Relaxed surfaces of Ga2InAlO6 (C2/m)

Miller indices refer to the conventional cell with roughly a = 12.3 Å, b = 3.1 Å, c = 11.8 Å, beta = 103.4°. A slab's termination, or an adsorbate's site, needn't be the most stable one. Unless it was free, the lattice is the bulk crystal's, which may come from another functional.

A (100) slab (4 Al, 8 Ga, 4 In and 24 O atoms), relaxed in r2SCAN+rVV10:
40
Lattice="3.0771 0 0 0 11.8647 0 0 0 24.6411" pbc="T T F"
O 0 6.003 7.062
O 0 8.869 7.246
O 0 2.631 7.325
In 1.539 7.421 7.44
O 0 0.26 7.506
Al 1.539 1.461 7.685
Ga 0 4.375 7.959
Ga 0 10.425 8.263
O 1.539 4.443 8.995
O 1.539 10.371 9.305
O 1.539 1.567 9.493
O 1.539 7.398 9.543
Ga 0 1.403 10.506
Ga 0 7.465 10.552
In 1.539 4.473 11.114
Al 1.539 10.452 11.174
O 0 11.617 11.247
O 0 9.158 11.307
O 0 5.851 11.42
O 0 2.965 11.51
O 1.539 10.373 13.131
O 1.539 7.487 13.222
O 1.539 4.179 13.334
O 1.539 1.72 13.394
Al 0 2.886 13.468
In 0 8.865 13.527
Ga 1.539 0.07 14.135
Ga 1.539 5.872 14.089
O 0 5.94 15.098
O 0 11.771 15.148
O 0 2.967 15.336
O 0 8.894 15.646
Ga 1.539 2.913 16.378
Ga 1.539 8.962 16.682
Al 0 0.012 16.956
O 1.539 1.213 17.135
In 0 5.916 17.201
O 1.539 10.707 17.316
O 1.539 4.469 17.395
O 1.539 7.334 17.579

A (100) slab (6 Al, 12 Ga, 6 In and 36 O atoms), relaxed in r2SCAN+rVV10 with the first 26 atoms held:
60
Lattice="3.0771 0 0 0 11.8647 0 0 0 30.6244" pbc="T T F"
O 0 9.188 11.325
O 0 2.906 11.488
O 0 5.833 11.457
O 1.539 7.505 13.184
O 1.539 10.431 13.153
O 1.539 4.149 13.316
O 1.539 1.696 13.466
Al 0 2.836 13.46
In 0 8.903 13.5
Ga 1.539 5.871 14.014
Ga 1.539 0.064 14.276
O 0 5.906 15.038
O 0 3.017 15.333
O 0 11.794 15.291
O 0 8.904 15.587
Ga 1.539 2.881 16.348
Ga 1.539 8.939 16.61
In 0 5.907 17.124
Al 0 0.11 17.164
O 1.539 1.25 17.159
O 1.539 10.661 17.309
O 1.539 7.306 17.441
O 1.539 4.379 17.471
O 0 0.039 19.137
O 0 8.978 19.167
O 0 5.622 19.299
O 0 5.995 7.095
O 0 2.621 7.291
O 0 8.851 7.273
O 0 0.244 7.471
In 1.539 7.409 7.487
Al 1.539 1.445 7.639
Ga 0 4.354 7.961
Ga 0 10.421 8.266
O 1.539 4.418 9.001
O 1.539 10.376 9.307
O 1.539 1.552 9.441
O 1.539 7.39 9.595
Ga 0 1.386 10.447
Ga 0 7.466 10.607
In 1.539 4.443 11.117
Al 1.539 10.488 11.183
O 0 11.626 11.223
O 0 3.184 19.402
Al 1.539 4.322 19.441
In 1.539 10.367 19.507
Ga 0 7.344 20.017
Ga 0 1.56 20.178
O 1.539 7.42 21.03
O 1.539 1.393 21.183
O 1.539 4.434 21.317
O 1.539 10.393 21.623
Ga 0 4.389 22.358
Ga 0 10.456 22.663
Al 1.539 1.501 22.985
In 1.539 7.401 23.138
O 0 2.702 23.154
O 0 0.324 23.333
O 0 5.959 23.351
O 0 8.816 23.53
